Relaxed crystal structures

Sm2MoO6 (C2/c), relaxed in r2SCANh:
{"group": "C2/c", "cell": {"a": 16.588, "b": 11.255, "c": 5.456, "beta": 108.18}, "sites": [["Sm", "4e", 0, 0.1097, 0.25], ["Sm", "4e", 0, 0.6335, 0.25], ["Sm", "8f", 0.1704, 0.1167, 0.8812], ["Mo", "8f", 0.1536, 0.3576, 0.4394], ["O", "8f", 0.0744, 0.2381, 0.5846], ["O", "8f", 0.0809, 0.4656, 0.4823], ["O", "8f", 0.0924, 0.0169, 0.0794], ["O", "8f", 0.1063, 0.2798, 0.1398], ["O", "8f", 0.2275, 0.2982, 0.7329], ["O", "8f", 0.2321, 0.4455, 0.3622]]}

Sm2O3 (C2/m), relaxed in r2SCANh:
{"group": "C2/m", "cell": {"a": 14.211, "b": 3.608, "c": 8.844, "beta": 99.91}, "sites": [["Sm", "4i", 0.1349, 0.5, 0.4879], ["Sm", "4i", 0.1904, 0.5, 0.1377], ["Sm", "4i", 0.4663, 0.5, 0.188], ["O", "4i", 0.1287, 0, 0.2845], ["O", "4i", 0.3248, 0.5, 0.0278], ["O", "4i", 0.2961, 0.5, 0.3745], ["O", "4i", 0.473, 0, 0.3442], ["O", "2b", 0, 0.5, 0]]}

LiSmO2 (Pnma), relaxed in r2SCANh:
{"group": "Pnma", "cell": {"a": 11.485, "b": 3.468, "c": 5.325}, "sites": [["Sm", "4c", 0.1405, 0.25, 1.0442], ["Li", "4c", 0.9363, 0.25, 0.4053], ["O", "4c", 0.8005, 0.25, 0.2058], ["O", "4c", 0.9724, 0.25, 0.7546]]}

SrSm2O4 (Pnma), relaxed in r2SCANh:
{"group": "Pnma", "cell": {"a": 10.124, "b": 3.511, "c": 12.133}, "sites": [["Sr", "4c", 0.7483, 0.25, 0.6483], ["Sm", "4c", 0.4291, 0.25, 0.1144], ["Sm", "4c", 0.412, 0.25, 0.6098], ["O", "4c", 0.2179, 0.25, 0.1837], ["O", "4c", 0.1348, 0.25, 0.4844], ["O", "4c", 0.5025, 0.25, 0.7844], ["O", "4c", 0.4302, 0.25, 0.4188]]}

Ba3Sm2O6 (R-3c), relaxed in r2SCANh:
{"group": "R-3c", "cell": {"a": 10.657, "c": 12.45}, "sites": [["Ba", "18e", 0.354, 0, 0.25], ["Sm", "6a", 0, 0, 0.25], ["Sm", "6b", 0, 0, 0], ["O", "36f", 0.1743, 0.0204, 0.1216]]}

Ba3Sm4O9 (R3), relaxed in r2SCANh:
{"group": "R3", "cell": {"a": 6.206, "c": 26.103}, "sites": [["Ba", "3a", 0, 0, 0.004], ["Ba", "3a", 0, 0, 0.4115], ["Ba", "3a", 0, 0, 0.5802], ["Sm", "3a", 0, 0, 0.1515], ["Sm", "3a", 0, 0, 0.2771], ["Sm", "3a", 0, 0, 0.7132], ["Sm", "3a", 0, 0, 0.8398], ["O", "9b", 0.4184, -0.0023, -0.0044], ["O", "9b", 0.9032, 0.6541, 0.1047], ["O", "9b", 0.2612, 0.3511, 0.8832]]}

Sm4Lu2O9 (C2/m), relaxed in r2SCANh:
{"group": "C2/m", "cell": {"a": 14.239, "b": 3.512, "c": 8.732, "beta": 101.46}, "sites": [["Sm", "4i", 0.1342, 0.5, 0.4876], ["Sm", "4i", 0.1883, 0.5, 0.1345], ["Lu", "4i", 0.4695, 0.5, 0.1836], ["O", "4i", 0.1229, 0, 0.277], ["O", "4i", 0.3284, 0.5, 0.0396], ["O", "4i", 0.2883, 0.5, 0.3803], ["O", "4i", 0.4684, 0, 0.333], ["O", "2b", 0, 0.5, 0]]}

Sm2SiO5 (P21/c), relaxed in r2SCANh:
{"group": "P2_1/c", "cell": {"a": 9.172, "b": 7.126, "c": 6.786, "beta": 107.9}, "sites": [["Sm", "4e", 0.1114, 0.1493, 0.4112], ["Sm", "4e", 0.5252, 0.6241, 0.2346], ["Si", "4e", 0.2021, 0.5853, 0.4578], ["O", "4e", 0.204, 0.4306, 0.6382], ["O", "4e", 0.1345, 0.4595, 0.2504], ["O", "4e", 0.3838, 0.6361, 0.5078], ["O", "4e", 0.0941, 0.7636, 0.4434], ["O", "4e", 0.3826, 0.3788, 0.0486]]}

Sr3Sm4O9 (R3), relaxed in r2SCANh:
{"group": "R3", "cell": {"a": 6.056, "c": 25.858}, "sites": [["Sr", "3a", 0, 0, 0], ["Sr", "3a", 0, 0, 0.3912], ["Sr", "3a", 0, 0, 0.5637], ["Sm", "3a", 0, 0, 0.1329], ["Sm", "3a", 0, 0, 0.2588], ["Sm", "3a", 0, 0, 0.6939], ["Sm", "3a", 0, 0, 0.8214], ["O", "9b", 0.3886, -0.0087, -0.0217], ["O", "9b", 0.934, 0.6533, 0.0853], ["O", "9b", 0.0558, 0.3592, 0.8608]]}

Sm2O3 (R-3c), relaxed in r2SCANh:
{"group": "R-3c", "cell": {"a": 5.966, "c": 15.358}, "sites": [["Sm", "12c", 0, 0, 0.3599], ["O", "18e", 0.2895, 0, 0.25]]}

Sm2MgO4 (Pbam), relaxed in r2SCANh:
{"group": "Pbam", "cell": {"a": 5.792, "b": 9.274, "c": 3.416}, "sites": [["Mg", "2a", 0, 0, 0], ["Sm", "4h", 0.0902, 0.3218, 0.5], ["O", "4h", 0.2469, 0.0498, 0.5], ["O", "4g", 0.3748, 0.299, 0]]}

CaSm2O4 (Pbam), relaxed in r2SCANh:
{"group": "Pbam", "cell": {"a": 5.879, "b": 10.006, "c": 3.461}, "sites": [["Ca", "2a", 0, 0, 0], ["Sm", "4h", 0.0603, 0.3283, 0.5], ["O", "4h", 0.263, 0.0318, 0.5], ["O", "4g", 0.3382, 0.2841, 0]]}

Ba3Sm4O9 (C2/m), relaxed in r2SCANh:
{"group": "C2/m", "cell": {"a": 12.028, "b": 3.51, "c": 13.467, "beta": 102.13}, "sites": [["Ba", "2a", 0, 0, 0], ["Ba", "4i", 0.5586, 0, 0.2874], ["Sm", "4i", 0.7686, 0, 0.1295], ["Sm", "4i", 0.8504, 0, 0.4367], ["O", "4i", 0.8965, 0, 0.2806], ["O", "4i", 0.3539, 0, 0.0532], ["O", "4i", 0.1524, 0, 0.1645], ["O", "4i", 0.2205, 0, 0.4105], ["O", "2d", 0, 0.5, 0.5]]}

Ba3Sm4O9 (R-3c), relaxed in r2SCANh:
{"group": "R-3c", "cell": {"a": 6.242, "c": 51.495}, "sites": [["Ba", "6a", 0, 0, 0.25], ["Ba", "12c", 0, 0, 0.0411], ["Sm", "12c", 0, 0, 0.109], ["Sm", "12c", 0, 0, 0.1723], ["O", "18e", 0.4161, 0, 0.25], ["O", "36f", 0.0196, 0.4175, 0.0272]]}
